Relaxed structures: amorphous As50Sb10Te40

A learned potential made each cell by melting and quenching, and DFT then relaxed it at 0 K.

A cell of the glass, with its volume free (As50Sb10Te40), relaxed in r2SCAN+rVV10:
100
Lattice="14.5163 0 0 0 14.5163 0 0 0 14.5163" pbc="T T T"
Te 0.99 8.992 0.36
As 2.14 14.036 0.576
Te 5.333 1.241 0.749
Te 12.773 14.281 0.717
Te 2.439 4.541 1.001
Te 12.671 6.125 1.097
Sb 8.717 1.501 1.289
As 4.147 6.728 1.287
Sb 11.476 11.738 1.44
Te 3.726 11.685 1.498
As 6.859 4.216 1.722
As 9.027 5.455 1.763
Te 6.698 8.536 1.929
Te 9.435 9.443 2.123
Sb 5.977 13.31 2.063
Te 13.517 9.866 2.203
Te 10.45 3.397 2.637
Te 9.51 13.803 3.302
Te 14.103 3.243 3.43
Te 0.235 13.657 3.364
As 2.556 8.885 3.539
Te 3.303 1.444 3.648
Te 5.679 5.43 3.734
As 0.891 7.018 3.682
As 11.346 0.687 4.541
As 2.452 12.65 4.574
As 0.875 1.391 4.736
As 7.904 10.813 4.657
As 2.145 5.281 4.914
As 1.319 10.498 5.028
As 11.656 11.36 5.043
Te 6.963 1.673 5.138
Sb 4.626 3.265 5.422
Te 8.015 8.279 5.366
As 4.193 8.407 5.389
As 14.164 7.998 5.529
As 12.878 13.473 5.488
Sb 8.511 4.027 5.644
Te 5.784 12.047 5.665
As 0.255 4.11 5.992
Te 12.793 5.889 6.125
As 9.498 12.009 6.144
As 10.023 0.811 6.693
As 3.248 6.502 6.738
As 2.928 9.99 6.864
Te 1.853 13.454 7.042
As 10.493 3.136 7.302
Te 12.491 10.243 7.301
As 1.453 7.992 7.357
As 4.284 14.384 7.433
Te 6.631 5.087 7.487
As 9.33 8.11 7.583
As 9.972 10.427 8.025
As 11.696 14.032 7.999
As 5.7 9.407 8.218
As 6.629 11.737 8.162
As 7.799 0.262 8.595
Te 3.493 2.116 8.569
Te 13.431 1.363 8.769
Te 1.177 4.687 8.934
As 7.552 8.18 9.317
As 4.722 12.815 9.374
Sb 6.089 3.05 9.478
As 9.407 3.034 9.541
Sb 12.469 5.221 9.466
As 1.038 7.199 9.694
As 13.133 7.808 9.686
Te 9.828 13.771 9.95
Te 9.765 5.564 10.244
Te 5.194 5.7 10.443
Te 1.808 10.38 10.36
Te 4.499 9.293 10.55
Te 13.357 11.869 10.555
Te 8.864 10.008 10.749
Te 6.358 14.273 10.82
Sb 11.53 1.79 10.86
As 1.816 14.062 10.881
Te 13.248 4.004 12.032
As 3.115 5.481 12.035
As 12.402 8.048 12.007
As 14.187 13.913 12.11
As 2.605 1.554 12.215
As 2.678 12.082 12.174
As 13.134 10.328 12.702
Te 7.961 8.451 12.959
Te 8.12 3.089 13.247
Te 3.529 7.785 13.404
As 10.853 11.054 13.399
As 4.005 14.429 13.425
Sb 14.341 6.79 13.45
As 4.179 3.98 13.646
Te 10.527 0.614 13.825
As 9.673 5.132 13.833
As 0.768 12.382 13.773
As 10.287 8.79 14.222
Te 0.903 1.956 14.278
Sb 5.876 10.175 14.253
As 5.88 5.614 14.444
As 11.772 3.916 14.454
Te 7.639 12.388 14.466

A cell of the glass, with its volume free (As50Sb10Te40), relaxed in r2SCAN+rVV10:
100
Lattice="14.6278 0 0 0 14.6278 0 0 0 14.6278" pbc="T T T"
As 2.927 0.747 0.055
Te 12.471 6.288 0.286
As 14.019 9.573 0.328
Te 6.583 1.739 0.498
Te 0.012 12.199 0.572
As 0.288 3.217 0.694
As 8.02 12.888 0.659
As 10.684 9.986 0.834
Te 10.528 1.411 0.905
As 0.639 0.745 1.137
As 8.221 10.445 1.138
Te 8.052 6.728 1.404
Te 5.181 9.464 2
Sb 9.865 4.733 2.209
Sb 4.358 1.173 2.339
As 8.307 1.346 2.416
Te 2.991 4.04 2.41
Sb 4.752 6.722 2.543
Te 11.444 12.854 2.568
Sb 2.608 10.234 2.916
As 11.004 9.077 3.141
Te 2.021 7.489 3.156
As 7.749 3.568 3.384
Te 5.391 13.203 3.36
As 12.797 7.32 3.489
Te 1.545 0.441 3.596
Te 8.186 10.807 3.728
Te 14.336 4.26 4.044
As 12.844 14.584 4.02
As 8.826 8.242 4.065
As 11.208 1.81 4.198
As 14.011 10.593 4.254
As 1.89 2.922 4.544
As 11.584 11.075 4.501
Te 10.913 5.907 4.722
As 6.494 0.388 4.924
As 8.744 13.994 5.037
Te 5.86 6.226 5.342
As 14.082 8.392 5.378
Te 3.237 10.994 5.611
Te 8.472 3.411 5.931
Sb 12.523 3.311 5.956
As 6.174 8.757 6.036
As 0.032 12.114 6.122
As 9.902 1.216 6.2
As 12.602 13.684 6.306
Te 8.744 8.706 6.729
Te 3.303 0.108 6.833
Te 3.339 5.265 6.823
As 6.441 12.042 6.87
As 2.91 8.833 7.024
Te 14.097 1.142 7.078
As 8.832 12.55 7.088
As 5.89 14.424 7.241
Te 12.445 8.892 7.418
As 4.956 3.273 7.597
Te 0.853 4.299 8.034
As 14.08 10.827 8.205
As 5.117 8.649 8.259
Sb 12.4 5.512 8.68
As 3.279 1.864 8.83
As 1.485 9.536 8.935
As 5.871 10.943 9.029
Te 9.641 6.153 9.117
Te 0.796 13.739 9.197
Te 9.21 14.175 9.152
As 7.691 2.603 9.367
As 6.1 4.524 9.396
Te 11.707 2.879 9.695
Te 8.314 10.127 9.815
Te 2.716 11.727 9.763
Te 11.119 12.271 9.997
Te 4.713 0.19 10.363
As 9.44 3.919 10.556
Sb 1.635 5.115 10.565
Te 13.879 6.586 11.027
Te 13.298 13.679 11.038
As 6.6 1.659 11.429
As 5.028 3.574 11.444
Te 11.473 9.062 11.567
Te 7.203 7.138 11.717
Te 1.143 2.519 11.794
As 0.041 10.685 11.755
As 4.323 9.775 12.08
As 5.76 11.824 12.076
As 7.941 10.669 12.391
Sb 12.003 4.562 12.655
As 1.454 12.331 13
Te 9.256 12.877 12.99
As 0.99 8.86 13.206
As 12.678 10.805 13.222
As 13.593 2.447 13.294
Te 9.608 2.918 13.303
Sb 6.428 4.917 13.339
As 5.771 8.439 13.616
Sb 10.19 7.734 13.939
As 2.776 10.422 13.924
Te 4.061 6.444 13.967
As 2.504 3.179 14.231
Te 5.492 12.57 14.571

A cell of the glass, with its volume free (As50Sb10Te40), relaxed in r2SCAN+rVV10:
100
Lattice="14.569 0 0 0 14.569 0 0 0 14.569" pbc="T T T"
As 13.717 8.262 0.047
As 2.302 0.365 0.214
Te 11.873 11.642 0.165
As 7.248 7.924 0.834
Te 7.181 5.289 0.99
As 10.397 8.607 1.119
Te 1.953 10.274 1.171
As 13.269 6.154 1.3
Te 6.331 14.077 1.33
As 4.981 8.708 1.378
Te 10.133 1.453 1.624
Te 13.423 2.306 1.592
As 1.512 2.239 1.679
As 10.826 6.236 1.716
As 3.847 6.522 1.764
As 12.561 9.619 1.799
Sb 7.44 2.021 2.109
As 3.302 13.874 2.24
As 1.415 12.349 2.778
As 8.57 8.416 2.892
Te 1.811 7.61 3.116
As 1.58 0.603 3.527
As 7.306 10.387 3.705
As 5.13 9.208 3.803
Te 2.965 4.117 4.037
Te 10.325 12.556 4.098
As 12.882 11.869 4.177
As 13.395 0.782 4.376
As 0.769 5.525 4.433
Sb 8.24 5.98 4.438
Sb 10.682 1.231 4.581
Te 11.009 4.106 4.694
Te 12.744 7.616 4.654
Te 7.041 1.144 4.807
Te 5.53 6.883 4.912
As 2.38 11.459 4.944
Te 4.549 12.966 5.165
As 2.299 2.009 5.424
As 14.429 2.641 5.736
As 12.459 10.052 5.811
As 7.559 3.434 5.958
As 13.401 13.468 5.996
Te 7.825 9.845 6.219
As 0.183 9.561 6.547
As 1.238 13.039 6.551
Sb 9.294 12.715 6.821
Te 1.367 5.833 6.987
Te 9.161 6.604 7.076
Te 5.258 3.861 7.168
As 10.733 4.476 7.285
Sb 5.692 11.609 7.343
Te 10.53 0.782 7.531
Sb 13.587 7.334 7.568
Te 3.758 9.26 7.571
As 8.906 2.839 7.966
As 11.624 11.751 7.988
Te 14.152 1.523 8.1
Te 6.408 0.06 8.34
As 0.406 11.384 8.257
As 5.899 6.114 8.408
Te 11.007 9.428 9.098
As 2.378 10.447 9.442
Te 3.687 1.616 9.581
As 4.103 12.363 9.559
As 3.806 5.913 9.791
As 6.105 8.976 9.944
As 7.905 11.781 9.918
Sb 1.175 2.978 9.973
Te 12.306 13.344 10.077
As 8.227 14.201 10.219
Te 7.37 5.069 10.344
Te 11.587 3.009 10.363
Te 0.273 7.958 10.395
Te 10.929 5.674 10.583
As 1.045 13.626 10.788
As 4.083 8.043 11.072
As 5.766 11.197 11.074
Sb 12.907 9.987 11.191
As 3.408 14.109 11.24
Te 8.179 8.178 11.529
As 5.026 4.668 11.611
As 13.173 6.298 11.784
Sb 9.411 10.699 11.861
Te 0.128 1.266 11.954
As 6.736 14.523 12.17
Te 10.711 13.948 12.375
As 0.829 11.856 12.566
Te 7.585 2.364 12.685
As 5.136 6.799 12.94
As 11.897 8.098 12.912
Sb 10.451 2.252 12.958
Te 2.419 3.952 13.469
Te 3.257 11.491 13.631
As 2.908 6.497 14.023
As 8.218 13.806 14.021
Te 13.331 4.218 14.062
Te 9.561 5.37 14.096
Te 7.895 11.226 14.215
Te 4.347 1.989 14.294
Te 14.154 13.208 14.454

A cell of the glass, with its volume free (As50Sb10Te40), relaxed in r2SCAN+rVV10:
100
Lattice="14.5754 0 0 0 14.5754 0 0 0 14.5754" pbc="T T T"
As 2.879 4.634 0.009
Te 8.469 9.846 0.046
As 6.855 6.104 0.091
Sb 10.152 12.035 0.32
As 4.04 8.239 0.507
As 2.642 13.727 0.708
As 1.659 1.429 0.84
As 7.273 3.987 1.297
Te 0.898 10.74 1.456
As 2.517 6.557 1.55
Te 13.134 14.136 1.622
Sb 6.18 12.321 1.805
As 5.95 7.448 1.963
Te 8.121 14.454 1.977
Te 4.838 3.559 2.115
Te 9.54 7.549 2.224
Sb 11.227 1.762 2.301
As 13.536 3.16 2.297
Te 3.509 10.113 2.301
As 13.337 7.139 2.849
As 0.315 1.111 2.912
As 11.64 8.975 2.872
Te 4.03 13.882 2.993
As 4.361 5.924 3.175
Te 10.287 5.094 3.523
As 14.273 10.523 3.775
As 0.642 8.272 4.065
Te 7.167 10.831 4.128
Te 1.401 4.584 4.397
As 8.455 14.289 4.61
As 13.52 3.755 4.694
As 12.396 5.983 4.809
Te 12.113 14.022 4.754
As 9.751 11.403 4.897
Te 8.896 2.277 4.976
Te 1.385 11.833 5.241
As 6.081 14.197 5.291
Te 7.424 5.591 5.391
Te 11.009 9.123 5.435
Sb 5.469 2.246 5.546
As 2.877 1.485 5.679
Te 4.815 8.184 5.943
As 7.478 8.241 5.954
As 14.148 0.172 6.302
As 5.05 5.558 6.586
Te 0.1 7.898 6.636
As 2.284 3.654 6.709
Sb 13.431 12.267 6.885
As 8.956 11.739 7.256
Sb 2.113 9.666 7.477
As 8.582 1.893 7.636
As 12.916 1.857 7.664
As 6.57 13.908 7.71
Te 2.619 0.258 8.015
Te 4.26 12.595 7.957
As 6.117 1.753 8.111
As 0.572 2.798 8.295
As 7.977 8.097 8.414
As 9.918 9.647 8.351
Te 10.855 13.184 8.393
Te 12.095 5.153 8.51
Sb 8.816 4.405 8.608
Te 5.997 5.239 9.039
Te 6.224 9.899 9.11
Te 0.603 11.547 9.259
As 0.021 4.914 9.426
As 13.139 9.9 9.537
Te 2.423 7.707 9.689
As 11.376 7.304 9.766
Te 12.765 1.011 10.165
Te 3.342 3.585 10.492
As 0.753 0.4 10.576
Te 9.079 2.464 10.683
As 11.735 11.688 10.666
As 9.758 10.194 10.792
As 8.091 12.062 10.907
As 3.313 9.874 10.977
Te 9.35 6.593 11.236
Sb 14.297 8.03 11.212
As 5.338 1.987 11.288
Sb 5.751 8.976 11.739
Sb 14.039 3.699 11.79
Te 4.461 12.963 11.764
As 1.669 2.229 12.014
As 7.068 3.669 11.973
As 6.491 11.382 12.71
Te 0.417 13.464 12.708
Te 9.371 13.637 12.665
Te 1.576 9.592 12.913
Te 4.822 5.615 13.068
Te 0.68 5.701 13.444
Te 12.583 11.047 13.505
As 4.712 1.936 13.691
As 10.131 7.017 13.802
Te 12.538 8.269 13.868
As 7.183 2.261 14.034
As 14.187 0.954 14.099
As 4.795 14.089 14.101
Te 11.903 5.019 14.24
Te 10.4 2.688 14.279

A cell of the glass, with its volume free (As50Sb10Te40), relaxed in r2SCAN+rVV10:
100
Lattice="14.513 0 0 0 14.513 0 0 0 14.513" pbc="T T T"
Sb 1.183 3.066 0.358
Te 7.648 13.353 0.369
As 10.68 11.042 0.454
As 4.773 7.628 0.738
Te 10.108 0.425 1.192
Sb 7.258 2.514 1.269
Te 13.941 13.718 1.307
Te 13.828 9.263 1.368
Te 1.159 5.952 1.462
As 11.875 6.282 1.55
As 10.787 4.088 1.681
Te 9.409 7.218 1.655
As 6.603 8.996 1.738
Te 5.263 11.266 1.792
Te 12.913 2.613 2.075
Te 5.265 4.341 2.244
As 3.079 13.878 2.268
As 12.036 10.795 2.57
As 1.269 12.257 2.575
As 2.086 1.527 2.98
Sb 3.54 7.07 3.097
Te 8.828 11.198 3.377
As 9.77 1.448 3.628
Te 7.196 0.951 3.725
Sb 0.004 4.733 3.812
Te 3.236 9.83 3.849
As 12.53 6.573 3.915
As 7.061 5.167 4.044
As 10.622 9.375 4.109
As 4.354 13.714 4.404
As 3.921 1.691 4.688
Te 5.959 7.439 4.694
As 0.419 0.955 4.754
Te 0.66 9.005 4.776
As 0.414 12.962 4.799
As 10.919 4.979 4.928
Sb 10.834 14.068 5.2
As 7.22 11.524 5.386
Te 1.358 6.559 5.939
As 11.557 10.651 6.029
As 6.304 4.013 6.117
Te 2.663 12.538 6.066
Te 12.728 3.835 6.435
As 9.519 6.476 6.404
As 2.257 1.171 6.471
As 8.56 3.015 6.565
As 7.614 9.446 6.604
Te 8.511 13.553 6.745
Te 12.99 8.615 6.988
Sb 11.365 1.456 7.449
Te 2.272 3.667 7.397
Te 3.665 8.718 7.613
As 6.5 5.951 7.663
As 9.847 9.942 7.702
Te 13.916 0.305 7.887
As 9.641 4.658 8.07
Te 5.417 1.482 8.171
As 10.745 7.699 8.163
Te 5.836 10.25 8.443
As 7.839 2.223 8.772
Te 14.26 11.373 8.777
Sb 4.091 6.202 8.884
Te 10.254 13.487 9.272
As 7.579 4.664 9.48
As 1.044 2.784 9.619
Te 14.143 6.22 9.601
As 3.261 13.905 9.784
Sb 11.221 10.88 9.975
As 5.725 14.138 10.002
As 11.826 3.305 10.157
As 14.414 13.506 10.304
Te 8.671 7.486 10.748
As 0.535 9.586 10.688
As 1.485 4.876 10.935
As 2.529 1.368 11.118
As 4.446 2.89 11.175
Te 4.747 7.898 11.239
Te 8.704 10.37 11.248
As 10.088 1.895 11.374
As 12.269 5.429 11.411
As 13.493 2.115 11.59
Te 3.67 12.077 11.648
Te 12.106 13.32 11.649
As 6.283 1.327 11.775
Te 12.817 8.818 11.979
Te 8.618 13.396 12.282
Te 1.051 11.606 12.397
As 14.242 4.233 12.615
Te 8.649 3.621 12.727
Te 2.34 7.579 12.659
Sb 6.881 6.982 13.003
As 11.675 1.779 13.32
Te 3.738 3.853 13.579
Te 1.069 0.271 13.744
As 11.026 4.143 13.738
As 7.423 9.459 13.932
As 12.948 10.748 13.89
As 9.817 8.809 14.113
Sb 5.439 0.74 14.294
Te 3.388 9.693 14.354

A cell of the glass, with its volume free (As50Sb10Te40), relaxed in r2SCAN+rVV10:
100
Lattice="14.5753 0 0 0 14.5753 0 0 0 14.5753" pbc="T T T"
Sb 2.043 14.348 0.109
Te 13.032 8.907 0.278
Te 9.811 11.55 0.293
Te 5.547 12.031 0.439
Te 2.052 3.116 0.614
Sb 2.016 7.015 0.727
As 7.4 6.76 0.801
Te 13.468 13.32 1.097
As 4.495 7.976 1.178
Te 4.543 14.454 1.432
Te 10.601 4.216 1.568
As 10.937 13.424 1.753
Sb 0.988 9.402 2.027
Te 5.249 3.705 2.201
Sb 7.703 12.043 2.297
Te 13.169 2.126 2.478
Te 8.015 0.874 2.998
As 12.575 5.833 3.038
As 11.06 7.88 2.956
Sb 1.251 1.88 3.114
Te 3.713 9.579 3.127
Te 7.514 9.386 3.283
Sb 3.418 5.62 3.355
Sb 8.658 3.76 3.672
As 13.024 11.036 3.873
As 10.796 12.061 3.892
Te 0.068 7.618 4.217
Te 5.606 12.562 4.64
As 4.685 1.712 4.84
Te 9.447 6.698 4.787
As 12.367 8.859 4.847
As 10.936 2.977 4.92
Te 1.611 4.098 4.905
As 11.064 14.169 5.139
Te 1.731 11.455 5.155
As 6.749 0.354 5.254
As 11.675 5.324 5.31
Te 4.996 6.87 5.298
Te 13.671 14.402 5.351
As 8.751 10.05 5.523
Te 2.898 0.036 5.875
As 6.417 4.744 6.028
As 13.859 11.869 6.071
As 7.315 11.831 6.566
As 4.663 3.207 6.812
Te 9.698 2.574 7.215
As 2.757 10.246 7.275
Te 6.964 9.364 7.359
Te 10.215 13.481 7.554
As 0.415 9.494 7.725
Te 13.541 3.74 8.019
As 10.949 10.974 8.047
Sb 2.232 1.782 8.072
Te 0.701 6.899 8.139
As 12.702 7.522 8.234
As 12.004 1.515 8.265
As 6.133 1.958 8.357
As 11.492 5.341 8.445
Te 7.079 5.626 8.44
As 4.899 13.123 8.545
As 2.664 12.064 8.934
Te 0.157 14.554 9.016
As 4.294 0.752 9.538
Te 4.314 8.407 9.682
As 12.63 11.815 9.699
As 9.208 10.83 9.862
As 6.09 3.799 10.03
As 9.587 8.364 9.982
Te 3.474 4.29 10.063
As 14.512 10.22 10.084
As 9.045 2.145 10.435
Te 8.345 14.19 10.495
As 13.186 8.156 10.576
As 11.499 2.079 10.68
As 3.45 10.639 10.828
Te 5.639 12.144 10.914
Te 11.342 5.3 11.058
Sb 14.215 5.688 11.439
As 0.51 0.2 11.623
Te 7.795 7.254 11.562
As 11.082 11.224 11.561
As 0.585 2.693 11.709
As 11.175 8.734 11.847
As 2.965 0.203 12.104
As 4.22 7.238 12.081
As 2.991 2.752 12.309
Te 11.838 0.175 12.522
Te 1.728 7.911 12.605
As 8.784 2.866 12.778
As 7.946 13.999 13.105
Te 6.544 1.689 13.465
As 4.951 9.149 13.574
Sb 13.709 11.344 13.659
As 7.404 8.682 13.759
As 9.753 0.889 13.941
As 14.221 2.755 14.122
Te 13.491 5.305 14.144
Te 1.98 11.449 14.194
Te 5.558 5.104 14.348
Te 9.653 6.124 14.274
